Relaxed structures from a DFT study of these cases:
- Ti in place of one Si atom in the top plane of the Si-terminated PtSi(011) surface; axes b < a < c
- Ti in place of one Si atom 1.9 Å below the Si-terminated PtSi(011) surface; axes b < a < c
- Ti in place of one Si atom 3.1 Å below the Si-terminated PtSi(011) surface; axes b < a < c
- Ti in place of one Si atom 5.1 Å below the Si-terminated PtSi(011) surface; axes b < a < c

They can include metastable forms, forms that only their symmetry keeps from distorting, and reference structures, such as a clean host or a free molecule. Many lattices were held, and may come from another functional. Learned potentials proposed many of the starting structures, and made any amorphous part.

A slab (32 Pt, 31 Si and 1 Ti atoms), relaxed in rev-vdW-DF2 with the first 20 atoms held:
64
Lattice="8.9815 0 0 -1.863 8.7861 0 0 0 24.9" pbc="T T F"
Si 0.197 2.176 5.5
Si 5.962 3.749 5.5
Si 3.756 6.569 5.5
Si 0.54 8.143 5.5
Pt 2.426 1.629 6.359
Pt 6.959 1.682 6.359
Pt 5.985 6.022 6.359
Pt 1.537 6.075 6.359
Pt -0.69 4.241 6.709
Pt 3.758 4.189 6.709
Pt -1.664 8.582 6.709
Pt 2.869 8.634 6.709
Si 4.755 2.121 7.567
Si 1.539 3.695 7.567
Si -0.667 6.514 7.567
Si 5.098 8.088 7.567
Si 1.659 0.991 8.597
Si 7.425 2.565 8.597
Si 5.218 5.384 8.597
Si 2.002 6.958 8.597
Pt 3.859 0.464 9.518
Pt 8.393 0.519 9.5
Pt 2.973 4.906 9.501
Pt 7.423 4.856 9.508
Pt 5.191 3.042 9.8
Pt 0.731 3.073 9.807
Pt -0.237 7.437 9.801
Pt 4.284 7.465 9.802
Si 6.165 0.952 10.641
Si 2.973 2.554 10.643
Si 0.747 5.351 10.633
Si 6.528 6.945 10.636
Si -0.147 1.428 11.723
Si 6.616 4.224 11.729
Si 3.416 5.82 11.726
Si 1.205 8.627 11.738
Pt -0.134 3.704 12.607
Pt 4.378 3.756 12.624
Pt 3.428 8.09 12.628
Pt -1.032 8.157 12.625
Pt 2.159 1.912 12.836
Pt 6.627 1.879 12.831
Pt 1.212 6.288 12.821
Pt 5.721 6.288 12.824
Si 4.409 1.444 13.747
Si 2.104 4.176 13.743
Si -1.004 5.839 13.722
Si 5.685 8.554 13.708
Si 1.206 0.345 14.918
Si 7.98 3.166 14.912
Si 4.742 4.729 14.93
Si 2.567 7.546 14.934
Pt 5.69 2.615 15.606
Pt 1.271 2.674 15.639
Pt 0.271 6.986 15.618
Pt 4.881 7.074 15.621
Pt 7.915 0.849 15.783
Pt 2.506 5.238 15.829
Pt 7.002 5.253 15.802
Pt 3.473 0.842 15.851
Si 5.74 0.307 16.807
Si 3.503 3.146 16.789
Si 0.238 4.745 16.807
Ti 7.135 7.604 16.927

A slab (32 Pt, 31 Si and 1 Ti atoms), relaxed in rev-vdW-DF2 with the first 20 atoms held:
64
Lattice="8.9815 0 0 -1.863 8.7861 0 0 0 24.9" pbc="T T F"
Si 0.197 2.176 5.5
Si 5.962 3.749 5.5
Si 3.756 6.569 5.5
Si 0.54 8.143 5.5
Pt 2.426 1.629 6.359
Pt 6.959 1.682 6.359
Pt 5.985 6.022 6.359
Pt 1.537 6.075 6.359
Pt -0.69 4.241 6.709
Pt 3.758 4.189 6.709
Pt -1.664 8.582 6.709
Pt 2.869 8.634 6.709
Si 4.755 2.121 7.567
Si 1.539 3.695 7.567
Si -0.667 6.514 7.567
Si 5.098 8.088 7.567
Si 1.659 0.991 8.597
Si 7.425 2.565 8.597
Si 5.218 5.384 8.597
Si 2.002 6.958 8.597
Pt 8.39 0.523 9.513
Pt 2.973 4.92 9.515
Pt 3.862 0.469 9.555
Pt 7.42 4.85 9.556
Pt -0.23 7.431 9.732
Pt 0.728 3.077 9.825
Pt 5.193 3.054 9.784
Pt 4.281 7.469 9.811
Si 6.154 0.957 10.623
Si 2.982 2.572 10.64
Si 0.747 5.369 10.641
Si 6.506 6.916 10.636
Si -0.155 1.481 11.737
Si 6.622 4.246 11.78
Si 3.42 5.844 11.751
Si 1.209 8.663 11.773
Pt -1.071 8.134 12.397
Pt 4.377 3.762 12.624
Pt -0.139 3.738 12.677
Pt 3.407 8.099 12.728
Pt 6.588 1.882 12.779
Pt 1.192 6.314 12.837
Pt 2.145 1.958 12.854
Pt 5.703 6.288 12.891
Si 5.727 8.593 13.699
Si 4.375 1.464 13.81
Si 2.142 4.212 13.771
Si -0.992 5.923 13.793
Ti 1.312 0.196 14.77
Si 8.067 3.112 14.948
Si 4.842 4.719 14.925
Si 2.568 7.531 15.037
Pt 5.8 2.588 15.618
Pt 1.369 2.641 15.659
Pt 4.885 7.053 15.68
Pt 8.035 0.789 15.81
Pt 2.626 5.216 15.862
Pt 7.084 5.196 15.871
Pt 0.351 6.901 15.852
Pt 3.531 0.85 15.958
Si 5.795 0.332 16.767
Si 3.589 3.137 16.846
Si 0.381 4.589 16.803
Si 7.119 7.516 16.788

A slab (32 Pt, 31 Si and 1 Ti atoms), relaxed in rev-vdW-DF2 with the first 20 atoms held:
64
Lattice="8.9815 0 0 -1.863 8.7861 0 0 0 24.9" pbc="T T F"
Si 0.197 2.176 5.5
Si 5.962 3.749 5.5
Si 3.756 6.569 5.5
Si 0.54 8.143 5.5
Pt 2.426 1.629 6.359
Pt 6.959 1.682 6.359
Pt 5.985 6.022 6.359
Pt 1.537 6.075 6.359
Pt -0.69 4.241 6.709
Pt 3.758 4.189 6.709
Pt -1.664 8.582 6.709
Pt 2.869 8.634 6.709
Si 4.755 2.121 7.567
Si 1.539 3.695 7.567
Si -0.667 6.514 7.567
Si 5.098 8.088 7.567
Si 1.659 0.991 8.597
Si 7.425 2.565 8.597
Si 5.218 5.384 8.597
Si 2.002 6.958 8.597
Pt 3.87 0.468 9.473
Pt 8.383 0.514 9.508
Pt 2.988 4.916 9.517
Pt 7.428 4.864 9.516
Pt 0.73 3.074 9.789
Pt 5.211 3.052 9.805
Pt -0.222 7.437 9.811
Pt 4.276 7.482 9.81
Si 2.995 2.563 10.576
Si 0.759 5.348 10.634
Si 6.531 6.956 10.626
Si 6.135 0.957 10.681
Si -0.203 1.38 11.739
Si 6.626 4.247 11.745
Si 3.439 5.834 11.747
Si 1.216 8.655 11.731
Pt 2.055 1.937 12.648
Pt -0.17 3.703 12.615
Pt 4.439 3.747 12.636
Pt -0.999 8.117 12.644
Pt 3.397 8.132 12.684
Pt 1.23 6.232 12.813
Pt 5.718 6.339 12.795
Pt 6.608 1.881 12.877
Si 2.169 4.132 13.691
Si -1.011 5.818 13.712
Si 5.676 8.556 13.757
Ti 4.221 1.45 13.931
Si 1.276 0.244 14.941
Si 8.033 3.032 14.931
Si 4.845 4.555 14.942
Si 2.635 7.482 14.998
Pt 1.391 2.574 15.533
Pt 0.351 6.885 15.619
Pt 4.909 6.928 15.657
Pt 5.798 2.456 15.801
Pt 2.597 5.141 15.81
Pt 7.089 5.129 15.803
Pt 8.014 0.73 15.86
Pt 3.465 0.672 16.128
Si 0.365 4.608 16.753
Si 7.137 7.417 16.78
Si 5.808 0.17 16.878
Si 3.557 3.072 16.851

A slab (32 Pt, 31 Si and 1 Ti atoms), relaxed in rev-vdW-DF2 with the first 20 atoms held:
64
Lattice="8.9815 0 0 -1.863 8.7861 0 0 0 24.9" pbc="T T F"
Si 0.197 2.176 5.5
Si 5.962 3.749 5.5
Si 3.756 6.569 5.5
Si 0.54 8.143 5.5
Pt 2.426 1.629 6.359
Pt 6.959 1.682 6.359
Pt 5.985 6.022 6.359
Pt 1.537 6.075 6.359
Pt -0.69 4.241 6.709
Pt 3.758 4.189 6.709
Pt -1.664 8.582 6.709
Pt 2.869 8.634 6.709
Si 4.755 2.121 7.567
Si 1.539 3.695 7.567
Si -0.667 6.514 7.567
Si 5.098 8.088 7.567
Si 1.659 0.991 8.597
Si 7.425 2.565 8.597
Si 5.218 5.384 8.597
Si 2.002 6.958 8.597
Pt 3.874 0.493 9.372
Pt 8.391 0.508 9.509
Pt 2.982 4.91 9.541
Pt 7.428 4.863 9.517
Pt 0.741 3.096 9.789
Pt 5.199 3.051 9.812
Pt -0.242 7.446 9.796
Pt 4.255 7.464 9.858
Si 6.182 0.962 10.626
Si 2.969 2.513 10.64
Si 0.753 5.381 10.656
Si 6.53 6.92 10.652
Si -0.071 1.354 11.736
Si 6.684 4.152 11.745
Ti 1.483 8.565 11.705
Si 3.46 5.786 11.788
Pt -0.933 8.068 12.598
Pt -0.076 3.604 12.656
Pt 4.441 3.711 12.66
Pt 2.234 1.802 12.849
Pt 6.667 1.806 12.823
Pt 5.821 6.209 12.843
Pt 1.23 6.178 12.862
Pt 3.55 7.932 12.969
Si 5.834 8.517 13.741
Si 4.467 1.357 13.814
Si 2.172 4.076 13.768
Si -0.957 5.75 13.752
Si 1.301 0.228 14.925
Si 8.039 3.045 14.934
Si 4.811 4.63 14.954
Si 2.574 7.429 15.12
Pt 4.915 6.981 15.602
Pt 5.764 2.499 15.652
Pt 1.334 2.559 15.659
Pt 0.313 6.875 15.702
Pt 7.07 5.138 15.84
Pt 8.027 0.748 15.853
Pt 3.51 0.759 15.936
Pt 2.562 5.109 15.88
Si 5.807 0.236 16.827
Si 0.322 4.569 16.81
Si 7.098 7.444 16.825
Si 3.559 3.055 16.858
